Relaxed crystal structures

Pb (P63/mmc), relaxed in r2SCAN:
{"group": "P6_3/mmc", "cell": {"a": 3.514, "c": 5.785}, "sites": [["Pb", "2c", "1/3", "2/3", 0.25]]}

CsLiPb2 (I-42d), relaxed in r2SCAN:
{"group": "I-42d", "cell": {"a": 9.644, "c": 13.639}, "sites": [["Cs", "8d", 0.5109, 0.25, 0.125], ["Li", "8d", 0.9841, 0.25, 0.125], ["Pb", "16e", 0.1622, 0.0107, 0.0814]]}

Cs3LiPb4 (Cmcm), relaxed in r2SCAN:
{"group": "Cmcm", "cell": {"a": 15.08, "b": 9.769, "c": 10.83}, "sites": [["Cs", "8d", 0.25, 0.25, 0], ["Cs", "4c", 0, 0.6476, 0.25], ["Li", "4a", 0, 0, 0], ["Pb", "8g", 0.1033, 0.0372, 0.25], ["Pb", "8f", 0, 0.2689, 0.1109]]}

Cs3LiPb4 (Cmcm), relaxed in r2SCAN:
{"group": "Cmcm", "cell": {"a": 12.737, "b": 13.929, "c": 8.584}, "sites": [["Cs", "8g", 0.2914, 0.3349, 0.25], ["Cs", "4c", 0, 0.5481, 0.25], ["Li", "4a", 0, 0, 0], ["Pb", "8g", 0.1251, 0.101, 0.25], ["Pb", "8f", 0, 0.2557, 0.0718]]}

CsPb (P42/nmc), relaxed in r2SCAN:
{"group": "P4_2/nmc", "origin": 2, "cell": {"a": 10.067, "c": 8.105}, "sites": [["Cs", "8g", 0.25, 0.0352, 0.1403], ["Pb", "8g", 0.25, 0.593, 0.6208]]}

Cs2PbSn (Pmmn), relaxed in r2SCAN:
{"group": "Pmmn", "origin": 2, "cell": {"a": 9.895, "b": 10.112, "c": 8.049}, "sites": [["Cs", "4e", 0.25, 0.0361, 0.1386], ["Cs", "4f", 0.4645, 0.25, 0.6437], ["Pb", "4e", 0.25, 0.5935, 0.623], ["Sn", "4f", 0.9019, 0.25, 0.1222]]}

CsPb (P42/n), relaxed in r2SCAN:
{"group": "P4_2/n", "origin": 1, "cell": {"a": 9.556, "c": 10.99}, "sites": [["Cs", "4c", 0.25, 0.25, 0.25], ["Cs", "4e", 0, 0.5, 0.0302], ["Pb", "8g", 0.1076, 0.1218, 0.8978]]}

Cs3LiPb4 (Cmcm), relaxed in r2SCAN:
{"group": "Cmcm", "cell": {"a": 7.507, "b": 16.956, "c": 10.839}, "sites": [["Cs", "8f", 0, 0.3857, 0.0468], ["Cs", "4c", 0, 0.7735, 0.25], ["Li", "4a", 0, 0, 0], ["Pb", "8g", 0.2096, 0.0327, 0.25], ["Pb", "8f", 0, 0.1624, 0.1095]]}

Cs2PbSn (C2/c), relaxed in r2SCAN:
{"group": "C2/c", "cell": {"a": 15.536, "b": 7.968, "c": 14.376, "beta": 115.32}, "sites": [["Cs", "8f", 0.363, 0.6693, 0.3562], ["Cs", "8f", 0.6468, 0.922, 0.4624], ["Pb", "8f", 0.4284, 0.1741, 0.3025], ["Sn", "8f", 0.5835, 0.4337, 0.3522]]}

CsRbPbSn (C2/c), relaxed in r2SCAN:
{"group": "C2/c", "cell": {"a": 15.456, "b": 7.806, "c": 14.256, "beta": 117.23}, "sites": [["Cs", "8f", 0.3621, 0.679, 0.3574], ["Rb", "8f", 0.6446, 0.9244, 0.4556], ["Pb", "8f", 0.4308, 0.1824, 0.3062], ["Sn", "8f", 0.588, 0.4467, 0.3534]]}

Cs3NaPb4 (Cmcm), relaxed in r2SCAN:
{"group": "Cmcm", "cell": {"a": 7.416, "b": 17.506, "c": 11.176}, "sites": [["Cs", "8f", 0, 0.3886, 0.0548], ["Cs", "4c", 0, 0.7627, 0.25], ["Na", "4a", 0, 0, 0], ["Pb", "8g", 0.2179, 0.0472, 0.25], ["Pb", "8f", 0, 0.1715, 0.1137]]}
